Relaxed structures from a DFT study of one W atom on free-standing monolayer h-BN with a single B vacancy

They can include metastable forms and reference structures, such as a clean host or a free molecule. Learned potentials proposed many of the starting structures, and made any amorphous part.

A slab (B35N36W, net moment 1 μB), relaxed in r2SCAN+rVV10:
72
Lattice="14.9964 0 0 -7.4982 12.9873 0 0 0 14" pbc="T T F"
B -1.253 6.494 6.026
B 1.249 6.494 6.028
N -1.252 7.936 5.978
N 1.248 7.936 5.98
B -2.502 8.657 6.028
B -0.002 8.658 5.974
B 2.498 8.657 6.031
N -0.002 10.102 5.982
B -1.251 10.824 6.03
B 1.247 10.824 6.033
B 7.496 0.002 6.077
N 7.496 1.445 6.118
B 7.496 4.329 6.144
N -2.504 5.774 6.063
N -0.002 5.774 6.062
N 2.5 5.774 6.065
N 4.998 5.771 6.115
N 9.994 5.771 6.112
B 3.749 6.493 6.074
B 11.243 6.493 6.071
N -3.751 7.934 6.064
N 3.747 7.934 6.068
N -2.5 10.101 6.064
N 2.496 10.101 6.069
N -1.249 12.267 6.068
N 1.245 12.267 6.071
B 5.007 0.001 6.19
B 9.985 0.001 6.193
N 4.995 1.444 6.23
N 9.998 1.444 6.232
B 6.245 2.166 6.158
B 8.748 2.166 6.159
N 3.747 3.605 6.228
N 6.247 3.608 6.153
N 8.746 3.608 6.153
N 11.246 3.605 6.228
B -0.002 4.34 6.226
B 2.504 4.338 6.187
B 4.997 4.327 6.157
B 9.996 4.327 6.156
B 12.489 4.338 6.187
N 7.496 5.772 6.152
B 6.248 6.495 6.157
B 8.744 6.495 6.156
N 6.249 7.938 6.23
N 8.744 7.938 6.228
B 4.992 8.649 6.192
B 10 8.649 6.188
B -3.741 10.817 6.229
B 3.738 10.817 6.234
B 3.743 2.162 6.346
B 11.249 2.162 6.347
N -1.261 3.63 6.305
N 1.257 3.63 6.305
B 7.496 8.663 6.347
N -4.986 10.082 6.307
N 4.982 10.082 6.312
N -3.727 12.263 6.308
N 3.723 12.263 6.313
N 2.502 1.446 6.601
N 12.491 1.446 6.603
B -1.266 2.229 6.647
B 1.262 2.228 6.646
N 7.496 10.097 6.604
B -4.938 12.968 6.649
B -6.202 10.778 6.65
B 6.199 10.778 6.653
B 4.935 12.968 6.653
N -0.002 1.658 7.031
N -6.064 12.158 7.035
N 6.06 12.158 7.038
W 0 0.002 8.026

A slab (B35N36W, net moment 3 μB), relaxed in r2SCAN+rVV10:
72
Lattice="14.9964 0 0 -7.4982 12.9873 0 0 0 14" pbc="T T F"
N -5.658 12.673 5.781
W -7.135 12.731 6.785
B 2.725 0.162 6.861
N 6.043 12.062 7.112
N 2.588 1.536 7.378
N -3.706 12.303 7.386
N 0.087 1.503 7.537
B 4.938 12.912 7.49
N 12.519 1.39 7.586
B -1.224 2.142 7.629
B 1.329 2.23 7.59
B 6.129 10.713 7.59
B 8.646 10.809 7.645
B -3.784 10.87 7.61
B 5.016 0.015 7.694
N 7.424 10.039 7.694
N -5.06 10.153 7.726
N 5.03 1.46 7.789
B 11.27 2.131 7.768
B 3.797 2.205 7.754
N -1.241 3.587 7.791
N 11.26 3.582 7.836
B 12.501 4.316 7.839
B 9.964 8.689 7.846
N -2.544 10.124 7.798
N 3.709 12.23 7.818
N 10.01 1.425 7.868
B 8.765 2.155 7.949
N 1.276 3.632 7.88
B 0.003 4.322 7.902
B 10.01 4.314 7.926
N -2.512 5.766 7.896
N 9.997 5.763 7.945
B 11.234 6.5 7.902
N 8.731 7.935 7.937
N -3.782 7.953 7.868
B 7.462 8.614 7.912
B -2.534 8.677 7.88
B -1.282 10.828 7.888
N -1.257 12.27 7.884
B 2.48 12.969 7.909
N 7.513 1.44 7.969
B 6.269 2.168 7.955
N 3.766 3.618 8.029
N 8.762 3.598 7.982
B 2.515 4.341 8.03
N -0.018 5.764 8.013
B -1.269 6.493 7.961
B 8.747 6.487 7.999
N -1.285 7.941 7.971
B -0.035 8.655 8.04
N 4.931 10.042 7.957
N -0.039 10.097 8.008
B 1.212 10.812 8.037
B 3.696 10.79 7.952
N 1.231 12.255 8
B -0.008 12.985 7.96
N 6.263 3.606 8.07
B 5.011 4.326 8.121
B 7.512 4.322 8.059
N 7.502 5.764 8.089
B 1.228 6.485 8.112
B 6.242 6.473 8.144
N 1.214 7.927 8.136
N 6.222 7.908 8.083
B 4.961 8.617 8.111
N 2.455 10.082 8.088
N 2.487 5.77 8.162
N 4.994 5.762 8.21
B 3.736 6.478 8.214
N 3.715 7.915 8.219
B 2.464 8.641 8.159
